Relaxed structures from a DFT study of Ti on Ru's site at the coherent twin boundary on (10-11) in Ru (P63/mmc)

They can include metastable forms and reference structures, such as a clean host or a free molecule. Learned potentials proposed many of the starting structures, and made any amorphous part.

A guest at one site (Ru251Ti), relaxed in r2SCAN:
252
Lattice="0 -9.7272 0 9.465 4.8636 0 0 0 37.0777" pbc="T T T"
Ru 0.006 -4.659 0.805
Ru 5.402 -4.659 0.805
Ru 8.111 -4.651 0.802
Ru 2.704 -4.621 0.808
Ru 1.345 0.202 0.798
Ru 4.063 0.202 0.798
Ru 6.763 0.212 0.802
Ti 2.704 -7.263 1.146
Ru 6.758 -2.406 1.146
Ru 9.448 -2.399 1.137
Ru 5.426 2.465 1.137
Ru 8.116 2.457 1.146
Ru 1.342 -2.404 1.15
Ru 4.067 -2.404 1.15
Ru 2.704 -0.9 2.848
Ru 1.346 -5.758 2.868
Ru 4.062 -5.758 2.868
Ru 6.763 -5.768 2.855
Ru 0.002 -0.914 2.853
Ru 5.407 -0.914 2.853
Ru 8.11 -0.904 2.855
Ru 1.35 -8.4 3.218
Ru 2.704 -3.544 3.193
Ru 5.411 -3.519 3.202
Ru 8.117 -3.527 3.199
Ru 4.058 1.327 3.218
Ru 6.757 1.336 3.199
Ru 9.463 1.344 3.202
Ru 0 -6.905 4.925
Ru 2.704 -6.907 4.914
Ru 5.408 -6.905 4.925
Ru 1.352 -2.042 4.923
Ru 4.056 -2.042 4.923
Ru 6.766 -2.04 4.925
Ru 8.108 2.823 4.925
Ru 6.758 -4.659 5.246
Ru 9.461 -4.658 5.242
Ru 2.704 0.197 5.237
Ru 5.412 0.205 5.242
Ru 8.115 0.205 5.246
Ru 1.355 -4.652 5.254
Ru 4.054 -4.652 5.254
Ru 1.352 -8.031 6.943
Ru -0.001 -3.168 6.943
Ru 2.704 -3.173 6.94
Ru 5.409 -3.168 6.943
Ru 8.11 -3.168 6.944
Ru 4.056 1.696 6.943
Ru 6.764 1.696 6.944
Ru 2.704 -5.753 7.331
Ru 5.41 -5.746 7.335
Ru 1.352 -0.881 7.338
Ru 4.057 -0.881 7.338
Ru 6.758 -0.88 7.331
Ru 9.464 -0.883 7.335
Ru 8.115 3.984 7.331
Ru 0.001 -9.181 9.221
Ru 1.353 -6.942 9.22
Ru 4.056 -6.942 9.22
Ru 1.352 -4.318 9.22
Ru 4.057 -4.318 9.22
Ru 6.762 -4.317 9.219
Ru 2.704 -2.078 9.218
Ru 5.41 -2.077 9.219
Ru 8.113 -2.079 9.22
Ru 2.704 0.545 9.218
Ru 5.408 0.546 9.221
Ru 8.112 0.546 9.219
Ru 6.761 2.785 9.22
Ru 9.464 2.786 9.219
Ru 0 -5.748 11.106
Ru 2.704 -5.747 11.105
Ru 5.409 -5.748 11.106
Ru 1.353 -0.885 11.107
Ru 4.056 -0.885 11.107
Ru 6.761 -0.884 11.106
Ru 8.112 3.979 11.106
Ru 1.352 -8.034 11.497
Ru 0 -3.17 11.495
Ru 2.704 -3.169 11.496
Ru 5.408 -3.17 11.495
Ru 8.113 -3.17 11.496
Ru 4.057 1.693 11.497
Ru 6.76 1.694 11.496
Ru 0 -9.524 13.195
Ru 1.352 -4.661 13.195
Ru 4.056 -4.661 13.195
Ru 6.761 -4.66 13.195
Ru 2.704 0.204 13.194
Ru 5.409 0.203 13.195
Ru 8.113 0.203 13.195
Ru 0 -6.907 13.516
Ru 2.704 -6.907 13.515
Ru 5.408 -6.907 13.516
Ru 1.352 -2.043 13.515
Ru 4.056 -2.043 13.515
Ru 6.761 -2.043 13.515
Ru 8.113 2.821 13.515
Ru 1.352 -8.393 15.236
Ru 0 -3.529 15.236
Ru 2.704 -3.529 15.236
Ru 5.409 -3.529 15.236
Ru 8.113 -3.529 15.236
Ru 4.056 1.334 15.236
Ru 6.761 1.334 15.236
Ru 1.352 -5.771 15.582
Ru 4.057 -5.771 15.582
Ru 6.761 -5.771 15.582
Ru 0 -0.908 15.582
Ru 2.704 -0.908 15.582
Ru 5.409 -0.908 15.582
Ru 8.113 -0.908 15.582
Ru 0 -7.266 17.289
Ru 2.704 -7.266 17.289
Ru 1.352 -2.403 17.289
Ru 4.056 -2.403 17.289
Ru 6.761 -2.403 17.289
Ru 5.408 2.461 17.289
Ru 8.113 2.461 17.289
Ru 0 -4.647 17.63
Ru 2.704 -4.647 17.63
Ru 5.409 -4.647 17.63
Ru 8.113 -4.647 17.63
Ru 1.352 0.216 17.63
Ru 4.056 0.216 17.63
Ru 6.761 0.216 17.63
Ru 1.352 -6.138 19.343
Ru 4.057 -6.138 19.343
Ru 6.761 -6.138 19.343
Ru 0 -1.274 19.343
Ru 2.704 -1.274 19.343
Ru 5.408 -1.274 19.343
Ru 8.113 -1.274 19.343
Ru 0 -8.382 19.684
Ru 1.352 -3.519 19.684
Ru 4.056 -3.519 19.684
Ru 6.761 -3.519 19.684
Ru 2.704 1.345 19.684
Ru 5.409 1.345 19.684
Ru 8.113 1.345 19.684
Ru 0 -5.014 21.391
Ru 2.704 -5.013 21.391
Ru 5.409 -5.014 21.391
Ru 8.113 -5.014 21.39
Ru 1.352 -0.15 21.391
Ru 4.056 -0.15 21.391
Ru 6.761 -0.15 21.39
Ru 1.352 -7.256 21.737
Ru 4.056 -7.256 21.737
Ru 0 -2.393 21.737
Ru 2.704 -2.392 21.737
Ru 5.409 -2.393 21.737
Ru 8.113 -2.392 21.737
Ru 6.761 2.471 21.737
Ru 0 -8.742 23.457
Ru 1.352 -3.879 23.457
Ru 4.056 -3.879 23.457
Ru 6.761 -3.878 23.457
Ru 2.704 0.985 23.458
Ru 5.409 0.985 23.457
Ru 8.113 0.985 23.457
Ru 0 -6.125 23.778
Ru 2.704 -6.125 23.778
Ru 5.409 -6.125 23.778
Ru 1.352 -1.261 23.778
Ru 4.056 -1.261 23.778
Ru 6.761 -1.261 23.778
Ru 8.113 3.603 23.778
Ru 1.352 -7.615 25.477
Ru 4.056 -7.615 25.477
Ru 0 -2.752 25.477
Ru 2.704 -2.751 25.477
Ru 5.409 -2.752 25.477
Ru 8.113 -2.751 25.477
Ru 6.761 2.112 25.477
Ru 1.353 -5.037 25.867
Ru 4.056 -5.037 25.867
Ru 6.761 -5.037 25.867
Ru 0 -0.174 25.867
Ru 2.704 -0.173 25.867
Ru 5.409 -0.174 25.867
Ru 8.113 -0.173 25.867
Ru 1.352 -8.707 27.753
Ru 2.704 -6.467 27.751
Ru 5.41 -6.467 27.755
Ru 0 -3.843 27.754
Ru 2.704 -3.844 27.753
Ru 5.408 -3.843 27.754
Ru 8.112 -3.844 27.753
Ru 1.353 -1.604 27.753
Ru 4.056 -1.604 27.753
Ru 6.761 -1.603 27.752
Ru 9.464 -1.604 27.755
Ru 4.056 1.02 27.753
Ru 6.761 1.02 27.753
Ru 8.113 3.26 27.752
Ru 1.352 -5.039 29.639
Ru 4.056 -5.039 29.639
Ru 6.761 -5.038 29.64
Ru 0 -0.172 29.64
Ru 2.704 -0.174 29.639
Ru 5.409 -0.172 29.64
Ru 8.113 -0.174 29.64
Ru 1.352 -7.617 30.031
Ru 4.056 -7.617 30.031
Ru 0 -2.753 30.031
Ru 2.704 -2.753 30.029
Ru 5.408 -2.753 30.031
Ru 8.114 -2.751 30.027
Ru 6.76 2.113 30.027
Ru 0 -6.126 31.727
Ru 2.704 -6.127 31.73
Ru 5.409 -6.126 31.727
Ru 1.352 -1.262 31.725
Ru 4.056 -1.262 31.725
Ru 6.763 -1.264 31.729
Ru 8.111 3.6 31.729
Ru 1.351 -3.879 32.047
Ru 4.058 -3.879 32.047
Ru 9.462 -3.88 32.049
Ru 2.704 0.985 32.05
Ru 5.411 0.984 32.049
Ru 6.757 -3.88 32.053
Ru 8.116 0.984 32.053
Ru 1.351 -7.26 33.767
Ru 4.057 -7.26 33.767
Ru 0 -2.389 33.771
Ru 2.704 -2.393 33.773
Ru 5.408 -2.389 33.771
Ru 8.112 -2.392 33.77
Ru 6.761 2.472 33.77
Ru 0.002 -5.013 34.114
Ru 2.704 -5.008 34.124
Ru 5.407 -5.013 34.114
Ru 8.116 -5.012 34.116
Ru 1.345 -0.16 34.112
Ru 4.064 -0.16 34.112
Ru 6.757 -0.148 34.116
Ru 0.007 -8.381 35.831
Ru 1.351 -3.516 35.826
Ru 4.058 -3.516 35.826
Ru 6.762 -3.522 35.824
Ru 2.704 1.332 35.81
Ru 5.402 1.346 35.831
Ru 8.111 1.341 35.824
Ru 1.337 -6.135 36.157
Ru 4.071 -6.135 36.157
Ru 6.757 -6.141 36.165
Ru 2.704 -1.258 36.177
Ru 5.411 -1.278 36.156
Ru 8.117 -1.277 36.165
Ru 9.463 3.585 36.156

A guest at one site (Ru251Ti), relaxed in r2SCAN:
252
Lattice="0 -9.7272 0 9.465 4.8636 0 0 0 37.0777" pbc="T T T"
Ru 8.097 -4.651 0.812
Ru 2.715 -4.646 0.8
Ru 5.405 -4.643 0.804
Ti 1.352 0.216 0.804
Ru 4.073 0.213 0.812
Ru 6.764 0.221 0.804
Ru 9.454 0.218 0.8
Ru 1.352 -2.428 1.141
Ru 4.05 -2.391 1.144
Ru 6.76 -2.398 1.148
Ru 5.409 2.465 1.148
Ru 8.12 2.473 1.144
Ru 2.711 -7.251 1.152
Ru 9.458 -2.388 1.152
Ru 1.352 -5.786 2.842
Ru 4.058 -5.767 2.865
Ru 6.764 -5.768 2.855
Ru 2.72 -0.911 2.865
Ru 5.406 -0.905 2.855
Ru 8.111 -0.904 2.865
Ru 9.449 3.952 2.865
Ru 1.352 -8.38 3.216
Ru -0.001 -3.531 3.2
Ru 2.705 -3.531 3.2
Ru 5.41 -3.526 3.202
Ru 8.12 -3.531 3.194
Ru 4.049 1.332 3.194
Ru 6.759 1.338 3.202
Ru 2.712 -6.897 4.928
Ru 5.405 -6.907 4.923
Ru 1.352 -2.048 4.916
Ru 4.054 -2.043 4.925
Ru 6.765 -2.044 4.923
Ru 9.457 -2.034 4.928
Ru 8.115 2.821 4.925
Ru -0.001 -9.519 5.247
Ru 1.352 -4.661 5.241
Ru 4.056 -4.663 5.242
Ru 6.76 -4.66 5.244
Ru 2.705 0.208 5.247
Ru 5.409 0.203 5.244
Ru 8.113 0.201 5.242
Ru 1.352 -8.032 6.942
Ru -0.001 -3.169 6.945
Ru 2.705 -3.169 6.945
Ru 5.406 -3.167 6.938
Ru 8.111 -3.169 6.944
Ru 4.059 1.695 6.944
Ru 6.764 1.697 6.938
Ru 0 -5.745 7.337
Ru 2.704 -5.745 7.337
Ru 5.41 -5.744 7.333
Ru 1.352 -0.881 7.333
Ru 4.057 -0.884 7.335
Ru 6.76 -0.88 7.333
Ru 8.112 3.979 7.335
Ru 0 -9.18 9.219
Ru 1.352 -6.941 9.219
Ru 4.057 -6.941 9.219
Ru 1.352 -4.317 9.223
Ru 4.056 -4.317 9.217
Ru 6.762 -4.319 9.224
Ru 0.001 -2.077 9.22
Ru 2.703 -2.077 9.22
Ru 5.41 -2.078 9.218
Ru 8.112 -2.077 9.219
Ru 2.704 0.547 9.219
Ru 5.407 0.545 9.224
Ru 8.113 0.547 9.217
Ru 6.759 2.785 9.218
Ru 0 -5.748 11.107
Ru 2.705 -5.748 11.107
Ru 5.409 -5.748 11.107
Ru 1.352 -0.884 11.106
Ru 4.057 -0.883 11.104
Ru 6.76 -0.885 11.107
Ru 8.113 3.98 11.104
Ru 1.352 -8.033 11.497
Ru 0 -3.169 11.496
Ru 2.704 -3.169 11.496
Ru 5.408 -3.17 11.496
Ru 8.113 -3.169 11.496
Ru 4.056 1.695 11.496
Ru 6.761 1.693 11.496
Ru 0 -9.523 13.195
Ru 1.352 -4.659 13.195
Ru 4.056 -4.66 13.195
Ru 6.76 -4.66 13.195
Ru 2.704 0.204 13.195
Ru 5.409 0.204 13.195
Ru 8.113 0.204 13.195
Ru 0 -6.906 13.515
Ru 2.704 -6.906 13.515
Ru 5.409 -6.906 13.515
Ru 1.352 -2.042 13.515
Ru 4.057 -2.043 13.515
Ru 6.761 -2.043 13.515
Ru 8.113 2.821 13.515
Ru 1.352 -8.393 15.236
Ru 0 -3.529 15.236
Ru 2.704 -3.529 15.236
Ru 5.409 -3.529 15.236
Ru 8.113 -3.529 15.236
Ru 4.056 1.335 15.236
Ru 6.761 1.335 15.236
Ru 1.352 -5.771 15.582
Ru 4.056 -5.771 15.582
Ru 6.761 -5.771 15.582
Ru 0 -0.907 15.582
Ru 2.704 -0.907 15.582
Ru 5.409 -0.907 15.582
Ru 8.113 -0.907 15.582
Ru 0 -7.266 17.289
Ru 2.704 -7.266 17.289
Ru 1.352 -2.403 17.289
Ru 4.056 -2.402 17.289
Ru 6.761 -2.403 17.289
Ru 5.409 2.461 17.289
Ru 8.113 2.461 17.289
Ru 0 -4.647 17.63
Ru 2.704 -4.647 17.63
Ru 5.409 -4.647 17.63
Ru 8.113 -4.647 17.63
Ru 1.352 0.216 17.63
Ru 4.056 0.217 17.63
Ru 6.761 0.216 17.63
Ru 1.352 -6.138 19.343
Ru 4.056 -6.137 19.343
Ru 6.761 -6.138 19.343
Ru 0 -1.274 19.343
Ru 2.704 -1.274 19.343
Ru 5.408 -1.274 19.343
Ru 8.113 -1.274 19.343
Ru 0 -8.382 19.684
Ru 1.352 -3.519 19.684
Ru 4.056 -3.519 19.684
Ru 6.761 -3.518 19.684
Ru 2.704 1.345 19.684
Ru 5.409 1.345 19.684
Ru 8.113 1.345 19.684
Ru 0 -5.014 21.39
Ru 2.704 -5.014 21.39
Ru 5.409 -5.014 21.391
Ru 8.113 -5.014 21.39
Ru 1.352 -0.15 21.391
Ru 4.056 -0.15 21.39
Ru 6.761 -0.15 21.391
Ru 1.352 -7.256 21.737
Ru 4.056 -7.256 21.737
Ru 0 -2.392 21.737
Ru 2.704 -2.392 21.737
Ru 5.409 -2.392 21.737
Ru 8.113 -2.392 21.737
Ru 6.761 2.471 21.737
Ru 0 -8.742 23.457
Ru 1.352 -3.879 23.457
Ru 4.056 -3.878 23.457
Ru 6.761 -3.878 23.457
Ru 2.704 0.985 23.457
Ru 5.409 0.985 23.457
Ru 8.113 0.985 23.457
Ru 0 -6.125 23.778
Ru 2.704 -6.125 23.778
Ru 5.409 -6.125 23.778
Ru 1.352 -1.261 23.778
Ru 4.057 -1.261 23.778
Ru 6.761 -1.261 23.778
Ru 8.113 3.602 23.778
Ru 1.352 -7.615 25.477
Ru 4.057 -7.616 25.477
Ru 0 -2.752 25.477
Ru 2.704 -2.752 25.477
Ru 5.408 -2.751 25.477
Ru 8.113 -2.752 25.477
Ru 6.761 2.112 25.477
Ru 1.352 -5.037 25.867
Ru 4.056 -5.037 25.867
Ru 6.76 -5.037 25.867
Ru 0 -0.174 25.867
Ru 2.704 -0.174 25.867
Ru 5.409 -0.174 25.867
Ru 8.113 -0.174 25.867
Ru 1.352 -8.707 27.753
Ru -0.001 -6.468 27.754
Ru 2.705 -6.468 27.754
Ru 5.409 -6.467 27.753
Ru 0 -3.844 27.753
Ru 2.704 -3.844 27.753
Ru 5.408 -3.843 27.753
Ru 8.112 -3.844 27.753
Ru 1.352 -1.603 27.754
Ru 4.055 -1.604 27.751
Ru 6.761 -1.603 27.753
Ru 4.057 1.019 27.753
Ru 6.761 1.02 27.753
Ru 8.114 3.26 27.751
Ru 1.352 -5.039 29.64
Ru 4.056 -5.039 29.64
Ru 6.762 -5.038 29.638
Ru 0 -0.174 29.639
Ru 2.704 -0.174 29.639
Ru 5.407 -0.174 29.638
Ru 8.113 -0.175 29.64
Ru 1.352 -7.616 30.03
Ru 4.055 -7.618 30.03
Ru 0 -2.752 30.03
Ru 2.704 -2.752 30.03
Ru 5.41 -2.754 30.03
Ru 8.114 -2.754 30.03
Ru 6.759 2.11 30.03
Ru 0 -6.127 31.725
Ru 2.704 -6.127 31.725
Ru 5.406 -6.129 31.73
Ru 1.352 -1.26 31.732
Ru 4.058 -1.264 31.728
Ru 6.763 -1.266 31.73
Ru 8.112 3.599 31.728
Ru 0 -8.745 32.05
Ru 4.057 -3.881 32.048
Ru 6.758 -3.882 32.048
Ru 2.704 0.982 32.05
Ru 5.411 0.982 32.048
Ru 8.112 0.982 32.048
Ru 1.352 -3.877 32.051
Ru 1.352 -7.251 33.778
Ru 4.059 -7.259 33.772
Ru 0.003 -2.4 33.76
Ru 2.701 -2.4 33.76
Ru 5.406 -2.395 33.769
Ru 8.11 -2.395 33.772
Ru 6.763 2.469 33.769
Ru 0 -5.015 34.117
Ru 2.704 -5.015 34.117
Ru 5.413 -5.017 34.115
Ru 8.113 -5.017 34.115
Ru 1.352 -0.151 34.125
Ru 4.056 -0.153 34.115
Ru 6.756 -0.153 34.115
Ru 1.352 -3.506 35.834
Ru 4.058 -3.528 35.824
Ru 6.765 -3.521 35.827
Ru 9.462 -3.512 35.807
Ru 5.404 1.343 35.827
Ru 8.111 1.335 35.824
Ru 2.707 1.351 35.807
Ru 1.352 -6.146 36.173
Ru 4.054 -6.132 36.168
Ru 6.758 -6.142 36.166
Ru 2.71 -1.29 36.154
Ru 5.411 -1.278 36.166
Ru 8.115 -1.268 36.168
Ru 9.459 3.573 36.154
